Relaxed structures: F-43m AlP(110) on Pnma NaMgF3(010)

4 cells of AlP(110) on 3 of NaMgF3(010), with [001] along [100]; the film is strained by +2.3% and −0.4% in the plane and −0.2% along its normal. The learned potential PET-MAD placed the film on the substrate, for up to three pairs of terminations. DFT then relaxed up to 6 Å on each side of the interface, with the rest of the substrate held and the rest of the film rigid, and the same atoms of each slab alone.

The interface (40 Al, 90 F, 30 Mg, 30 Na and 40 P atoms), relaxed in r2SCAN+rVV10:
230
Lattice="0 5.4421 0 -15.8064 0 0 0 0 50.4" pbc="T T F"
F -12.762 2.548 6.584
F -7.494 2.548 6.584
F -2.225 2.548 6.584
F -10.949 5.267 6.586
F -5.681 5.267 6.586
F -0.412 5.267 6.586
Na -13.104 0.33 6.76
Na -7.835 0.33 6.76
Na -2.566 0.33 6.76
Na -10.606 3.05 6.757
Na -5.337 3.05 6.757
Na -0.069 3.05 6.757
F -14.783 1.641 8.129
F -9.515 1.641 8.129
F -4.246 1.641 8.129
F -14.198 4.364 8.13
F -8.93 4.364 8.13
F -3.661 4.364 8.13
Mg -15.797 0.006 8.485
Mg -10.528 0.006 8.485
Mg -5.259 0.006 8.485
Mg -13.184 2.728 8.483
Mg -7.915 2.728 8.483
Mg -2.647 2.728 8.483
F -12.14 1.087 8.862
F -6.871 1.087 8.862
F -1.603 1.087 8.862
F -11.57 3.808 8.865
F -6.302 3.808 8.865
F -1.033 3.808 8.865
F -15.308 0.169 10.394
F -10.039 0.169 10.394
F -4.771 0.169 10.394
Na -10.619 2.422 10.412
Na -5.35 2.422 10.412
Na -0.081 2.422 10.412
F -13.672 2.887 10.394
F -8.403 2.887 10.394
F -3.135 2.887 10.394
Na -13.095 5.144 10.41
Na -7.826 5.144 10.41
Na -2.557 5.144 10.41
F -12.124 1.101 11.917
F -6.855 1.101 11.917
F -1.586 1.101 11.917
F -11.586 3.822 11.917
F -6.317 3.822 11.917
F -1.048 3.822 11.917
Mg -10.538 0 12.298
Mg -5.269 0 12.298
Mg 0 0 12.298
Mg -13.172 2.721 12.298
Mg -7.903 2.721 12.298
Mg -2.634 2.721 12.298
F -14.758 1.62 12.679
F -9.489 1.62 12.679
F -4.22 1.62 12.679
F -14.22 4.341 12.679
F -8.952 4.341 12.679
F -3.683 4.341 12.679
Na -13.246 0.296 14.186
Na -7.977 0.296 14.186
Na -2.709 0.296 14.186
F -12.663 2.548 14.186
F -7.394 2.548 14.186
F -2.125 2.548 14.186
Na -15.732 3.017 14.186
Na -10.463 3.017 14.186
Na -5.195 3.017 14.186
F -11.047 5.269 14.186
F -5.778 5.269 14.186
F -0.509 5.269 14.186
F -14.758 1.62 15.693
F -9.489 1.62 15.693
F -4.22 1.62 15.693
F -14.22 4.341 15.693
F -8.952 4.341 15.693
F -3.683 4.341 15.693
Mg -10.538 0 16.074
Mg -5.269 0 16.074
Mg 0 0 16.074
Mg -13.172 2.721 16.074
Mg -7.903 2.721 16.074
Mg -2.634 2.721 16.074
F -12.124 1.101 16.455
F -6.855 1.101 16.455
F -1.586 1.101 16.455
F -11.586 3.822 16.455
F -6.317 3.822 16.455
F -1.048 3.822 16.455
F -15.297 0.173 17.962
F -10.028 0.173 17.962
F -4.76 0.173 17.962
Na -10.612 2.425 17.962
Na -5.343 2.425 17.962
Na -0.074 2.425 17.962
F -13.681 2.894 17.962
F -8.412 2.894 17.962
F -3.143 2.894 17.962
Na -13.098 5.146 17.962
Na -7.829 5.146 17.962
Na -2.56 5.146 17.962
F -6.308 3.839 19.426
F -1.054 3.83 19.424
F -12.113 1.116 19.52
F -6.858 1.127 19.504
F -11.594 3.804 19.512
F -1.571 1.102 19.591
Mg -10.536 0.009 19.846
Mg -5.272 0.018 19.846
Mg -7.894 2.763 19.848
Mg -13.181 2.691 19.922
Mg -2.631 2.753 19.868
Mg 0 5.402 19.901
F -9.475 1.631 20.212
F -4.221 1.642 20.172
F -8.943 4.381 20.182
F -3.688 4.377 20.207
F -14.732 1.56 20.298
F -14.247 4.284 20.26
Na -5.208 3.042 21.604
Na -10.446 3.052 21.602
Na -7.96 0.377 21.722
F -7.415 2.735 21.744
F -11.017 5.216 21.732
F -5.84 5.199 21.72
Na -2.678 0.275 21.762
F -2.142 2.789 21.772
Na -15.73 2.86 21.829
F -0.498 5.08 21.852
F -12.708 2.808 21.974
Na -13.312 5.339 21.977
F -4.192 1.589 22.918
F -9.526 1.742 23.128
F -14.746 1.328 23.176
F -3.87 4.325 23.247
F -8.962 4.379 23.184
Mg -10.452 0.174 23.562
Mg -5.277 0.183 23.557
F -12.264 0.735 23.748
F -1.637 1.233 23.748
F -6.788 1.284 23.715
Mg -2.838 2.73 23.65
Mg -7.975 2.768 23.688
F -14.528 4.04 23.715
Mg -0.185 0.001 23.791
Mg -13.313 2.382 23.86
F -1.604 4.181 24.694
F -6.179 4.314 24.702
F -10.23 5.019 25.327
P -3.983 2.429 26.152
P -11.975 2.538 26.25
P -15.774 2.241 26.283
P -8.109 2.533 26.302
Al -1.914 3.585 26.43
Al -6.034 3.661 26.374
Al -10.023 3.853 26.596
Al -13.951 3.495 26.912
Al -4.001 1.132 28.125
Al -11.932 1.156 28.206
Al -7.985 1.156 28.194
P -5.994 5.247 28.153
P -2.038 5.181 28.187
Al -0.101 1.1 28.307
P -13.913 5.27 28.361
P -9.971 5.301 28.397
P -4.032 2.478 30.13
Al -5.99 3.881 30.138
P -11.935 2.507 30.175
P -7.956 2.512 30.166
P -0.095 2.519 30.203
Al -13.902 3.83 30.248
Al -9.945 3.837 30.229
Al -2.082 3.851 30.174
Al -11.931 1.14 32.113
Al -7.979 1.14 32.113
Al -4.028 1.14 32.113
Al -0.076 1.14 32.113
P -13.907 5.239 32.113
P -9.955 5.239 32.113
P -6.003 5.239 32.113
P -2.052 5.239 32.113
P -11.931 2.518 34.042
P -7.979 2.518 34.042
P -4.028 2.518 34.042
P -0.076 2.518 34.042
Al -13.907 3.861 34.041
Al -9.955 3.861 34.041
Al -6.003 3.861 34.041
Al -2.052 3.861 34.041
Al -11.931 1.14 35.97
Al -7.979 1.14 35.97
Al -4.028 1.14 35.97
Al -0.076 1.14 35.97
P -13.907 5.239 35.97
P -9.955 5.239 35.97
P -6.003 5.239 35.97
P -2.052 5.239 35.97
P -11.931 2.518 37.899
P -7.979 2.518 37.899
P -4.028 2.518 37.899
P -0.076 2.518 37.899
Al -13.907 3.861 37.899
Al -9.955 3.861 37.899
Al -6.003 3.861 37.899
Al -2.052 3.861 37.899
Al -11.93 1.125 39.804
Al -7.978 1.125 39.804
Al -4.027 1.125 39.804
Al -0.075 1.125 39.804
P -13.907 5.215 39.839
P -9.955 5.215 39.839
P -6.004 5.215 39.839
P -2.052 5.215 39.839
P -11.933 2.52 41.74
P -7.981 2.52 41.74
P -4.03 2.52 41.74
P -0.078 2.52 41.74
Al -13.908 3.862 41.826
Al -9.956 3.862 41.826
Al -6.005 3.862 41.826
Al -2.053 3.862 41.826
Al -11.935 0.739 43.246
Al -7.983 0.739 43.246
Al -4.032 0.739 43.246
Al -0.08 0.739 43.246
P -13.911 5.103 43.835
P -9.959 5.103 43.835
P -6.008 5.103 43.835
P -2.056 5.103 43.835

The strained slab of F-43m AlP(110) alone (40 Al and 40 P atoms), relaxed in r2SCAN+rVV10:
80
Lattice="0 5.4421 0 -15.8064 0 0 0 0 30.72" pbc="T T F"
P -11.934 2.411 6.529
P -7.984 2.41 6.529
P -4.032 2.411 6.531
P -0.079 2.41 6.531
Al -13.909 3.488 7.121
Al -9.959 3.49 7.12
Al -6.008 3.489 7.121
Al -2.054 3.488 7.122
Al -11.931 1.17 8.54
Al -7.979 1.17 8.541
Al -4.027 1.17 8.542
Al -0.076 1.169 8.542
P -13.908 5.27 8.628
P -9.956 5.271 8.626
P -6.004 5.272 8.626
P -2.053 5.271 8.628
P -11.931 2.525 10.526
P -7.978 2.525 10.528
P -4.027 2.525 10.527
P -0.076 2.525 10.527
Al -13.906 3.876 10.565
Al -9.954 3.876 10.564
Al -6.001 3.877 10.564
Al -2.05 3.876 10.565
Al -11.931 1.169 12.469
Al -7.979 1.169 12.469
Al -4.027 1.169 12.469
Al -0.076 1.169 12.469
P -13.906 5.268 12.469
P -9.955 5.268 12.469
P -6.003 5.268 12.469
P -2.051 5.268 12.469
P -11.931 2.547 14.397
P -7.979 2.547 14.397
P -4.027 2.547 14.397
P -0.076 2.547 14.397
Al -13.906 3.89 14.397
Al -9.955 3.89 14.397
Al -6.003 3.89 14.397
Al -2.051 3.89 14.397
Al -11.931 1.169 16.326
Al -7.979 1.169 16.326
Al -4.027 1.169 16.326
Al -0.076 1.169 16.326
P -13.906 5.268 16.326
P -9.955 5.268 16.326
P -6.003 5.268 16.326
P -2.051 5.268 16.326
P -11.931 2.547 18.254
P -7.979 2.547 18.254
P -4.027 2.547 18.254
P -0.076 2.547 18.254
Al -13.906 3.89 18.254
Al -9.955 3.89 18.254
Al -6.003 3.89 18.254
Al -2.051 3.89 18.254
Al -11.929 1.154 20.159
Al -7.978 1.154 20.159
Al -4.026 1.154 20.159
Al -0.074 1.154 20.159
P -13.906 5.244 20.195
P -9.955 5.244 20.195
P -6.003 5.244 20.195
P -2.052 5.244 20.195
P -11.933 2.549 22.096
P -7.981 2.549 22.096
P -4.029 2.549 22.096
P -0.078 2.549 22.096
Al -13.907 3.891 22.182
Al -9.956 3.891 22.182
Al -6.004 3.891 22.182
Al -2.053 3.891 22.182
Al -11.935 0.767 23.602
Al -7.983 0.767 23.602
Al -4.031 0.767 23.602
Al -0.08 0.767 23.602
P -13.91 5.131 24.191
P -9.959 5.131 24.191
P -6.007 5.131 24.191
P -2.056 5.131 24.191

The interface (40 Al, 90 F, 30 Mg, 30 Na and 40 P atoms), relaxed in r2SCAN+rVV10:
230
Lattice="0 5.4421 0 -15.8064 0 0 0 0 51.2" pbc="T T F"
F -12.057 1.197 6.731
F -6.788 1.197 6.731
F -1.519 1.197 6.731
F -11.655 3.922 6.721
F -6.387 3.922 6.721
F -1.118 3.922 6.721
Mg -10.616 0.027 7.188
Mg -5.347 0.027 7.188
Mg -0.078 0.027 7.188
Mg -13.093 2.751 7.189
Mg -7.824 2.751 7.189
Mg -2.555 2.751 7.189
F -14.654 1.542 7.421
F -9.385 1.542 7.421
F -4.116 1.542 7.421
F -14.326 4.262 7.419
F -9.057 4.262 7.419
F -3.788 4.262 7.419
Na -13.281 0.273 8.982
Na -8.012 0.273 8.982
Na -2.743 0.273 8.982
Na -15.694 2.989 8.981
Na -10.425 2.989 8.981
Na -5.156 2.989 8.981
F -12.655 2.574 9.065
F -7.386 2.574 9.065
F -2.118 2.574 9.065
F -11.055 5.287 9.064
F -5.786 5.287 9.064
F -0.518 5.287 9.064
F -14.75 1.612 10.546
F -9.482 1.612 10.546
F -4.213 1.612 10.546
F -14.228 4.332 10.545
F -8.96 4.332 10.545
F -3.691 4.332 10.545
Mg -13.17 2.719 10.961
Mg -7.901 2.719 10.961
Mg -2.633 2.719 10.961
Mg -10.538 5.439 10.961
Mg -5.269 5.439 10.961
Mg -0.001 5.439 10.961
F -12.117 1.108 11.346
F -6.848 1.108 11.346
F -1.58 1.108 11.346
F -11.592 3.83 11.352
F -6.324 3.83 11.352
F -1.055 3.83 11.352
F -15.297 0.173 12.856
F -10.028 0.173 12.856
F -4.76 0.173 12.856
Na -10.612 2.425 12.856
Na -5.343 2.425 12.856
Na -0.074 2.425 12.856
F -13.681 2.894 12.856
F -8.412 2.894 12.856
F -3.143 2.894 12.856
Na -13.098 5.146 12.856
Na -7.829 5.146 12.856
Na -2.56 5.146 12.856
F -12.124 1.101 14.363
F -6.855 1.101 14.363
F -1.586 1.101 14.363
F -11.586 3.822 14.363
F -6.317 3.822 14.363
F -1.048 3.822 14.363
Mg -10.538 0 14.744
Mg -5.269 0 14.744
Mg 0 0 14.744
Mg -13.172 2.721 14.744
Mg -7.903 2.721 14.744
Mg -2.634 2.721 14.744
F -14.758 1.62 15.125
F -9.489 1.62 15.125
F -4.22 1.62 15.125
F -14.22 4.341 15.125
F -8.952 4.341 15.125
F -3.683 4.341 15.125
Na -13.246 0.296 16.632
Na -7.977 0.296 16.632
Na -2.709 0.296 16.632
F -12.663 2.548 16.632
F -7.394 2.548 16.632
F -2.125 2.548 16.632
Na -15.732 3.017 16.632
Na -10.463 3.017 16.632
Na -5.195 3.017 16.632
F -11.047 5.269 16.632
F -5.778 5.269 16.632
F -0.509 5.269 16.632
F -14.758 1.62 18.14
F -9.489 1.62 18.14
F -4.22 1.62 18.14
F -14.22 4.341 18.14
F -8.952 4.341 18.14
F -3.683 4.341 18.14
Mg -10.538 0 18.52
Mg -5.269 0 18.52
Mg 0 0 18.52
Mg -13.172 2.721 18.52
Mg -7.903 2.721 18.52
Mg -2.634 2.721 18.52
F -12.124 1.101 18.901
F -6.855 1.101 18.901
F -1.586 1.101 18.901
F -11.586 3.822 18.901
F -6.317 3.822 18.901
F -1.048 3.822 18.901
F -4.692 0.23 20.432
Na -5.411 2.407 20.359
Na -0.099 2.389 20.351
F -13.742 2.86 20.397
F -8.381 2.868 20.429
F -3.222 2.892 20.361
F -15.259 0.173 20.458
F -10.078 0.161 20.459
Na -10.574 2.424 20.473
Na -13.034 5.156 20.458
Na -7.831 5.179 20.51
Na -2.515 5.162 20.452
F -1.036 3.782 21.833
F -6.251 3.852 21.841
F -1.495 1.206 21.893
F -11.672 3.815 21.866
F -6.733 1.148 21.959
F -12.109 1.13 22.08
Mg -13.231 2.69 22.234
Mg -2.654 2.729 22.16
Mg -7.816 2.745 22.325
Mg -15.804 5.422 22.397
Mg -10.541 5.394 22.433
Mg -5.165 5.435 22.359
F -3.551 4.34 22.671
F -8.857 4.391 22.682
F -9.447 1.615 22.757
F -14.21 4.262 22.811
F -14.676 1.576 22.924
F -4.025 1.613 22.92
F -0.802 5.113 24.071
F -7.424 2.681 24.217
F -11.041 4.887 24.229
F -5.637 5.178 24.177
Na -7.703 0.396 24.289
Na -0.116 3.025 24.256
Na -5.183 3.032 24.366
Na -9.754 3.089 24.461
Na -2.895 0.165 24.638
Na -13.207 5.312 24.632
F -3.088 3.618 25.502
F -14.498 3.839 25.703
P -8.855 1.529 26.907
P -4.885 1.531 26.908
P -12.776 1.551 26.921
P -0.913 1.631 26.855
Al -2.904 2.875 27.079
Al -14.732 2.904 27.153
Al -6.84 2.601 27.465
Al -10.842 2.579 27.57
Al -0.933 0.35 28.818
Al -8.841 0.246 28.92
Al -12.835 0.279 28.906
Al -4.843 0.29 28.894
P -6.848 4.391 28.949
P -2.889 4.4 28.895
P -14.788 4.4 28.963
P -10.829 4.393 28.994
P -0.938 1.647 30.841
Al -2.89 3.024 30.843
P -8.833 1.648 30.851
P -12.796 1.654 30.858
P -4.874 1.658 30.854
Al -14.785 3.007 30.873
Al -10.821 2.981 30.917
Al -6.848 2.991 30.894
Al -12.787 0.289 32.796
Al -8.836 0.289 32.796
Al -4.884 0.289 32.796
Al -0.932 0.289 32.796
P -14.763 4.388 32.796
P -10.811 4.388 32.796
P -6.86 4.388 32.796
P -2.908 4.388 32.796
P -12.787 1.667 34.724
P -8.836 1.667 34.724
P -4.884 1.667 34.724
P -0.933 1.667 34.724
Al -14.763 3.01 34.724
Al -10.811 3.01 34.724
Al -6.86 3.01 34.724
Al -2.908 3.01 34.724
Al -12.787 0.289 36.653
Al -8.836 0.289 36.653
Al -4.884 0.289 36.653
Al -0.932 0.289 36.653
P -14.763 4.388 36.653
P -10.811 4.388 36.653
P -6.86 4.388 36.653
P -2.908 4.388 36.653
P -12.787 1.667 38.582
P -8.836 1.667 38.582
P -4.884 1.667 38.582
P -0.933 1.667 38.582
Al -14.763 3.01 38.582
Al -10.811 3.01 38.582
Al -6.86 3.01 38.582
Al -2.908 3.01 38.582
Al -12.786 0.275 40.486
Al -8.834 0.275 40.486
Al -4.883 0.275 40.486
Al -0.931 0.275 40.486
P -14.763 4.364 40.522
P -10.812 4.364 40.522
P -6.86 4.364 40.522
P -2.909 4.364 40.522
P -12.789 1.669 42.423
P -8.838 1.669 42.423
P -4.886 1.669 42.423
P -0.935 1.669 42.423
Al -14.764 3.011 42.509
Al -10.812 3.011 42.509
Al -6.861 3.011 42.509
Al -2.909 3.011 42.509
Al -12.791 5.33 43.929
Al -8.84 5.33 43.929
Al -4.888 5.33 43.929
Al -0.937 5.33 43.929
P -14.767 4.252 44.518
P -10.816 4.252 44.518
P -6.864 4.252 44.518
P -2.912 4.252 44.518
